Relaxed surfaces of Ga7As4AlSb4 (Pm)

Miller indices refer to the conventional cell with roughly a = 11.7 Å, b = 4.2 Å, c = 8.3 Å, beta = 90.0°. A slab's termination, or an adsorbate's site, needn't be the most stable one. Unless it was free, the lattice is the bulk crystal's, which may come from another functional.

A (001) slab (2 Al, 8 As, 14 Ga and 8 Sb atoms), relaxed in r2SCAN+rVV10 with the first 16 atoms held:
32
Lattice="4.1595 0 0 0 11.7291 0 0 0 28.7442" pbc="T T F"
Al 0 11.52 11.14
As 2.08 4.293 11.177
Ga 0 5.664 11.153
As 2.08 10.159 11.168
Ga 2.08 2.939 13.218
Ga 2.08 8.8 13.209
Sb 0 1.367 13.28
Sb 0 7.231 13.281
Ga 0 0.012 15.536
Sb 2.08 4.307 15.467
Ga 0 5.873 15.537
Sb 2.08 10.167 15.463
As 0 1.37 17.572
Ga 2.08 2.744 17.592
As 0 7.229 17.572
Ga 2.08 8.6 17.59
Sb 2.08 4.117 6.863
Sb 2.08 9.979 6.856
Ga 0 5.438 7.671
Ga 0 11.305 7.662
Ga 2.08 2.797 9.19
Ga 2.08 8.655 9.187
As 0 1.394 9.252
As 0 7.258 9.254
As 2.08 4.337 19.489
As 2.08 10.207 19.482
Ga 0 5.732 19.555
Al 0 11.593 19.552
Ga 2.08 2.509 21.065
Ga 2.08 8.379 21.063
Sb 0 1.203 21.89
Sb 0 7.062 21.879

A (001) slab (2 Al, 8 As, 14 Ga and 8 Sb atoms), relaxed in r2SCAN+rVV10 with the first 14 atoms held:
32
Lattice="4.1595 0 0 0 11.7291 0 0 0 28.892" pbc="T T F"
Sb 0 1.367 11.171
Sb 0 7.231 11.172
Ga 0 0.012 13.427
Sb 2.08 4.307 13.358
Ga 0 5.873 13.429
Sb 2.08 10.167 13.355
As 0 1.37 15.464
Ga 2.08 2.744 15.484
As 0 7.229 15.463
Ga 2.08 8.6 15.481
As 2.08 4.299 17.392
Ga 0 5.67 17.368
As 2.08 10.165 17.383
Al 0 11.526 17.354
As 0 1.257 6.95
As 0 7.099 6.949
Ga 2.08 2.375 7.646
Ga 2.08 8.231 7.633
Ga 0 5.713 8.989
Al 0 11.572 8.964
As 2.08 4.339 9.077
As 2.08 10.206 9.059
Ga 2.08 2.946 11.116
Ga 2.08 8.81 11.104
Sb 0 1.42 19.452
Ga 2.08 3.014 19.518
Sb 0 7.281 19.454
Ga 2.08 8.871 19.506
Ga 0 5.423 21.259
Ga 0 11.287 21.252
Sb 2.08 4.07 21.983
Sb 2.08 9.928 21.972

A (010) slab (3 Al, 12 As, 21 Ga and 12 Sb atoms), relaxed in r2SCAN+rVV10 with the first 16 atoms held:
48
Lattice="8.3234 0 0 -0.0082 11.7291 0 0 0 24.6787" pbc="T T F"
Sb 1.09 1.569 11.299
As 5.118 1.574 11.299
Ga 7.158 2.934 11.299
Ga 3.216 3.138 11.299
Sb 1.09 7.429 11.299
As 5.123 7.44 11.299
Ga 7.163 8.795 11.299
Ga 3.214 8.993 11.299
Al 5.091 0.213 13.379
As 3.197 4.508 13.379
Sb 7.229 4.504 13.379
Ga 1.161 5.863 13.379
Ga 5.1 6.068 13.379
As 3.193 10.367 13.379
Sb 7.224 10.368 13.379
Ga 1.155 11.724 13.379
Sb 1.099 1.389 6.769
Sb 1.098 7.252 6.762
As 5.117 1.417 7.039
As 5.119 7.268 7.045
Ga 7.192 2.534 7.572
Ga 7.193 8.398 7.569
Ga 3.181 2.718 7.676
Ga 3.183 8.576 7.671
Ga 1.159 0.083 9.106
Ga 1.154 5.958 9.102
Al 5.099 0.234 9.195
Sb 7.25 4.543 9.208
Ga 5.107 6.086 9.209
Sb 7.246 10.407 9.205
As 3.171 4.553 9.275
As 3.171 10.41 9.273
As 5.147 1.614 15.413
As 5.147 7.483 15.405
Sb 1.069 1.605 15.474
Ga 3.208 3.153 15.47
Sb 1.065 7.469 15.472
Ga 3.206 9.012 15.475
Ga 7.167 3.026 15.575
Ga 7.165 8.89 15.579
Ga 5.136 5.648 17.006
Al 5.123 11.501 17.007
Ga 1.133 5.466 17.114
Ga 1.127 11.331 17.124
As 3.205 4.332 17.636
As 3.192 10.192 17.643
Sb 7.222 4.323 17.912
Sb 7.228 10.181 17.924

A (41-2) slab (5 Al, 20 As, 35 Ga and 20 Sb atoms), relaxed in r2SCAN+rVV10 with the first 16 atoms held:
80
Lattice="11.768 0 0 0.0005 16.6108 0 0 0 22.8612" pbc="T T F"
Al 9.488 6.865 11.295
Ga 3.613 15.171 11.308
As 2.159 0.582 11.387
Ga 3.602 2.56 11.446
Ga 9.636 2.805 11.412
Sb 2.175 4.742 11.401
As 8.037 8.881 11.384
Ga 9.48 10.863 11.439
Ga 3.751 11.116 11.404
Sb 8.06 13.048 11.401
Sb 8.134 0.638 11.459
As 8.151 4.807 11.467
Sb 2.248 8.944 11.454
As 2.267 13.116 11.463
Ga 3.77 6.828 11.566
Ga 9.655 15.137 11.565
Sb 7.939 0.565 6.888
Sb 2.057 8.874 6.887
Sb 7.995 4.803 6.961
Sb 2.118 13.112 6.959
As 1.94 4.738 7.084
As 7.817 13.037 7.09
As 2.009 0.674 7.168
As 7.895 8.996 7.16
Ga 9.29 2.662 7.744
Ga 3.221 6.692 7.702
Ga 3.409 10.972 7.742
Ga 9.026 11.044 7.748
Ga 9.105 14.992 7.7
Al 3.121 2.733 7.757
Ga 9.169 7.008 7.763
Ga 3.295 15.308 7.772
Ga 6.665 0.481 9.24
Al 0.648 4.796 9.178
Ga 0.773 8.787 9.234
Ga 6.537 13.104 9.207
Ga 0.784 0.733 9.316
Sb 5.203 2.658 9.337
As 11.013 6.843 9.33
Ga 6.669 9.044 9.309
Sb 11.084 10.967 9.337
As 5.138 15.155 9.337
As 11.075 2.737 9.389
Ga 6.829 4.743 9.372
Sb 5.224 6.832 9.374
As 5.192 11.045 9.387
Ga 0.947 13.052 9.366
Sb 11.106 15.136 9.374
As 11.09 2.672 13.415
As 5.198 10.972 13.419
Ga 0.742 0.622 13.459
Ga 6.72 4.838 13.534
Sb 11.028 6.848 13.494
As 5.267 6.859 13.507
Al 6.617 8.929 13.458
Ga 0.841 13.148 13.534
Sb 5.139 15.153 13.498
As 11.153 15.164 13.501
Sb 5.166 2.705 13.573
Ga 0.746 4.678 13.62
Sb 11.049 11.015 13.566
Ga 6.62 12.983 13.61
Ga 6.754 0.618 13.716
Ga 0.87 8.927 13.72
Ga 9.215 2.681 14.959
Al 3.318 10.984 14.954
Ga 3.396 6.94 15.07
Ga 9.285 15.25 15.062
Ga 9.04 6.741 15.156
Ga 3.152 15.048 15.167
Ga 3.213 2.709 15.289
Ga 9.094 11.018 15.282
As 7.951 4.646 15.671
As 2.065 12.954 15.671
As 8.14 0.661 15.756
As 2.251 8.962 15.759
Sb 1.826 0.574 15.909
Sb 7.725 8.879 15.915
Sb 1.998 4.902 15.981
Sb 7.877 13.212 15.967

A (412) slab (5 Al, 20 As, 35 Ga and 20 Sb atoms), relaxed in r2SCAN+rVV10 with the first 16 atoms held:
80
Lattice="11.768 0 0 -0.0122 16.6191 0 0 0 22.8386" pbc="T T F"
Ga 3.596 1.578 11.295
Ga 9.468 9.894 11.293
Sb 5.109 3.699 11.401
Ga 9.645 5.611 11.41
Al 3.595 5.883 11.447
As 5.084 7.872 11.387
Sb 10.988 12.009 11.401
Ga 3.756 13.923 11.413
Ga 9.482 14.179 11.448
Sb 5.175 16.106 11.449
As 10.969 16.178 11.393
Ga 9.63 1.611 11.54
As 11.086 3.633 11.465
Sb 11.063 7.801 11.45
Ga 3.739 9.928 11.546
As 5.196 11.947 11.469
Sb 11.423 3.629 6.942
Sb 11.255 7.963 6.879
Sb 5.357 16.281 6.883
Sb 5.528 11.949 6.95
As 5.115 3.721 7.103
As 10.989 12.037 7.091
As 5.277 7.713 7.186
As 11.17 16.015 7.183
Ga 10.041 5.766 7.569
Ga 4.14 14.086 7.569
Ga 10.098 1.492 7.692
Ga 4.2 9.812 7.697
Ga 3.966 1.701 7.795
Al 9.851 10.02 7.802
Ga 4.032 5.736 7.901
Ga 9.907 14.049 7.891
Ga 6.502 3.674 9.148
Ga 0.597 11.992 9.137
Ga 0.733 7.737 9.234
Ga 6.613 16.042 9.239
Sb 8.081 5.771 9.281
Al 6.503 7.915 9.315
As 7.969 9.919 9.343
Sb 2.187 14.079 9.286
Ga 0.626 16.214 9.325
As 2.098 1.61 9.355
Sb 8.108 1.591 9.354
Ga 0.735 3.677 9.392
As 2.155 5.729 9.442
Sb 2.21 9.912 9.358
Ga 6.614 11.993 9.4
As 8.036 14.038 9.44
Sb 2.141 1.583 13.488
As 8.104 1.593 13.518
Sb 8.036 5.717 13.51
As 2.166 5.795 13.466
Ga 6.409 7.806 13.486
As 2.216 9.907 13.519
Sb 8.016 9.892 13.484
Ga 6.569 12.103 13.539
Sb 2.151 14.023 13.512
As 8.048 14.105 13.468
Ga 0.527 16.112 13.489
Ga 6.581 3.532 13.614
Al 0.674 3.802 13.552
Ga 0.818 7.857 13.646
Ga 0.691 11.846 13.621
Ga 6.695 16.158 13.642
Al 9.958 1.757 15.064
Ga 3.954 5.723 15.114
Ga 10.091 5.806 15.099
Ga 4.065 10.062 15.076
Ga 9.833 14.035 15.116
Ga 4.209 14.102 15.101
Ga 4.146 1.428 15.153
Ga 10.022 9.748 15.154
As 11.21 3.752 15.679
As 5.338 12.05 15.682
As 11.306 7.792 15.765
As 5.422 16.094 15.764
Sb 5.243 7.866 15.896
Sb 11.129 16.169 15.899
Sb 5.305 3.618 15.965
Sb 11.181 11.933 15.97

A (010) slab (6 Al, 24 As, 42 Ga and 24 Sb atoms), relaxed in r2SCAN+rVV10:
96
Lattice="8.3234 0 0 -0.0165 23.4583 0 0 0 26.7585" pbc="T T F"
Sb 1.104 1.432 6.781
Sb 1.098 7.302 6.756
As 5.119 1.464 7.034
As 5.108 7.325 7.053
Ga 7.194 2.517 7.577
Ga 7.191 8.392 7.558
Ga 3.185 2.714 7.685
Ga 3.171 8.588 7.681
Sb 7.21 16.205 8.81
Sb 7.206 21.954 8.799
As 3.202 22.031 9.01
Ga 1.132 23.335 9.017
Al 5.118 0.118 9.143
Ga 1.157 5.943 9.09
Sb 7.253 10.511 9.09
As 3.192 16.179 9.117
Sb 7.244 4.567 9.21
Ga 5.104 6.095 9.225
As 3.176 4.577 9.288
As 3.161 10.432 9.31
Ga 1.156 11.709 9.656
Ga 1.126 17.347 9.656
Al 5.093 11.78 9.811
Ga 5.117 17.523 9.76
Sb 1.08 1.575 11.135
Ga 7.143 14.933 11.134
Ga 7.15 20.706 11.067
Ga 3.206 20.914 11.133
As 5.128 1.636 11.201
Sb 1.069 7.495 11.235
Ga 7.18 2.969 11.326
Ga 3.188 3.163 11.339
As 5.136 7.535 11.263
Ga 3.201 15.093 11.311
Sb 1.073 19.34 11.3
Ga 7.168 8.908 11.36
Sb 1.056 13.529 11.432
As 5.123 13.514 11.445
As 5.123 19.334 11.378
Ga 3.196 9.028 11.486
Ga 1.143 0.08 13.271
Al 5.107 0.333 13.264
As 3.195 4.641 13.334
As 3.186 22.217 13.311
Sb 7.207 22.18 13.295
Sb 7.228 4.594 13.39
Ga 1.142 5.985 13.393
Ga 5.121 6.194 13.352
As 3.195 10.488 13.448
Sb 7.22 16.324 13.368
As 3.186 16.37 13.424
Ga 1.133 17.714 13.365
Ga 5.113 17.923 13.406
Sb 7.215 10.451 13.463
Ga 1.135 11.809 13.487
Al 5.098 12.062 13.494
Sb 1.064 1.8 15.327
As 5.131 1.785 15.313
Ga 3.187 20.757 15.273
Ga 3.209 3.364 15.447
As 5.131 7.604 15.38
Ga 7.172 14.699 15.433
Ga 3.18 14.892 15.419
Ga 7.16 20.637 15.398
Sb 1.082 7.611 15.458
Sb 1.061 19.224 15.523
As 5.128 19.265 15.495
Ga 7.151 3.204 15.625
Ga 3.214 9.185 15.626
Sb 1.072 13.304 15.623
As 5.12 13.365 15.558
Ga 7.159 8.977 15.691
Al 5.101 0.051 16.948
Ga 5.125 5.794 16.999
Ga 1.134 5.618 17.103
Ga 1.148 23.438 17.102
As 3.152 22.161 17.448
As 3.168 16.306 17.471
Sb 7.236 16.296 17.549
Ga 5.095 17.824 17.534
As 3.2 4.45 17.641
Al 5.11 11.847 17.615
As 3.21 10.302 17.748
Ga 1.14 11.606 17.741
Ga 1.149 17.672 17.668
Sb 7.245 22.24 17.668
Sb 7.219 4.475 17.949
Sb 7.215 10.225 17.959
Ga 3.176 14.443 19.073
Ga 3.163 20.317 19.077
Ga 7.185 14.247 19.182
Ga 7.182 20.121 19.2
As 5.11 13.193 19.724
As 5.1 19.054 19.706
Sb 1.096 13.161 19.978
Sb 1.09 19.031 20.002
